Relaxed point defects in Hf2Se (P63/mmc)

Each is one defect in a periodic cell, named by the atoms that it adds and removes. Nearby atoms may have rearranged, and its site needn't be the most stable one. Unless it was free, the lattice is the bulk crystal's, which may come from another functional.

One interstitial Co atom (CoHf48Se24), relaxed in r2SCAN with the lattice free:
73
Lattice="-10.3876 -5.9973 0 10.3876 -5.9973 0 0 0 12.201" pbc="T T T"
Hf 0.002 -10.038 1.125
Hf -5.213 -6.974 1.139
Hf -1.74 -7.028 1.139
Hf 1.743 -7.028 1.139
Hf 5.216 -6.974 1.139
Hf -3.43 -3.994 1.139
Hf 3.433 -3.994 1.139
Hf -1.694 -0.98 1.125
Hf 1.697 -0.98 1.125
Hf 0.002 -4.09 1.176
Hf -6.845 -3.954 1.176
Hf 6.848 -3.954 1.176
Se -1.734 -9.007 3.041
Se 1.737 -9.007 3.041
Se -6.93 -5.99 3.041
Se -3.461 -5.998 3.036
Se 3.464 -5.998 3.036
Se 6.933 -5.99 3.041
Se -1.719 -2.998 3.041
Se 1.722 -2.998 3.041
Se 0.002 -6.037 3.061
Se -5.159 -2.981 3.061
Se 5.162 -2.981 3.061
Se 0.002 -0.001 3.071
Hf 0.002 -9.997 4.944
Hf -5.199 -6.987 4.936
Hf -1.736 -7.009 4.936
Hf 1.739 -7.009 4.936
Hf 5.202 -6.987 4.936
Hf -6.922 -3.999 4.936
Hf -3.448 -3.999 4.936
Hf 0.002 -4.001 4.936
Hf 3.451 -3.999 4.936
Hf 6.925 -3.999 4.936
Hf -1.729 -1.001 4.944
Hf 1.733 -1.001 4.944
Hf -3.471 -7.994 7.221
Hf 0.002 -8.002 7.226
Hf 3.474 -7.994 7.221
Hf -5.184 -4.992 7.221
Hf -1.728 -5.009 7.221
Hf 1.731 -5.009 7.221
Hf 5.187 -4.992 7.221
Hf -3.457 -1.998 7.226
Hf 3.46 -1.998 7.226
Hf -8.66 -5.002 7.256
Hf 8.663 -5.002 7.256
Hf 0.002 -1.994 7.256
Se -1.738 -8.955 9.112
Se 1.741 -8.955 9.112
Se -6.883 -6.012 9.112
Se -3.461 -5.998 9.114
Se 0.002 -5.994 9.123
Se 3.464 -5.998 9.114
Se 6.886 -6.012 9.112
Se -5.196 -3.002 9.123
Se -1.762 -3.028 9.112
Se 1.765 -3.028 9.112
Se 5.2 -3.002 9.123
Se 0.002 -0.001 9.096
Hf -3.494 -7.969 11.044
Hf 0.002 -7.969 11.03
Hf 3.497 -7.969 11.044
Hf -5.151 -4.984 11.044
Hf -1.737 -5.042 11.044
Hf 1.741 -5.042 11.044
Hf 5.154 -4.984 11.044
Hf -8.418 -4.862 11.02
Hf 8.421 -4.862 11.02
Hf 0.002 -2.273 11.02
Hf -3.486 -2.014 11.03
Hf 3.489 -2.014 11.03
Co 0.002 -0.001 11.597
